Relaxed surfaces of Zr3N4 (R-3m)

Miller indices refer to the conventional cell with roughly a = 3.4 Å, c = 23.9 Å. A slab's termination, or an adsorbate's site, needn't be the most stable one. Unless it was free, the lattice is the bulk crystal's, which may come from another functional.

A (0001) slab (8 N and 6 Zr atoms), relaxed in PBEsol:
14
Lattice="3.4162 0 0 -1.7081 2.9585 0 0 0 29.9497" pbc="T T F"
N 0 0 7.423
Zr 1.708 0.986 8.053
N 0 1.972 9.685
Zr 0 0 10.807
N 1.708 0.986 11.936
Zr 0 1.972 13.583
N 0 0 14.114
N 0 1.972 15.836
Zr 0 0 16.366
N 1.708 0.986 18.014
Zr 0 1.972 19.142
N 0 0 20.265
Zr 1.708 0.986 21.897
N 0 1.972 22.527

A (10-11) slab (16 N and 12 Zr atoms), relaxed in PBEsol:
28
Lattice="3.4162 0 0 -1.7081 8.3947 0 0 0 26.0377" pbc="T T F"
N 1.708 6.914 7.398
Zr -0.001 6.054 8.004
N 1.707 1.214 8.105
N -0.002 4.043 8.378
Zr -0.001 0.23 8.662
Zr 1.706 3.044 8.997
N 0 7.197 9.852
N 0 1.406 10.636
N 1.708 3.86 10.937
Zr 1.709 6.008 11.071
Zr 1.708 0.448 11.596
Zr -0.001 3.293 12.012
N 0 5.522 12.066
N 1.708 7.671 12.753
N 1.708 1.766 13.285
N 0 3.916 13.972
Zr 0.001 6.144 14.026
Zr 0 0.594 14.442
Zr 1.708 3.429 14.966
N 1.708 5.577 15.101
N 0 8.032 15.402
N 0 2.24 16.185
Zr 1.71 6.393 17.041
Zr 1.709 0.812 17.375
N 0.002 5.394 17.66
N 1.709 8.223 17.933
Zr 0.001 3.383 18.033
N 1.709 2.523 18.64
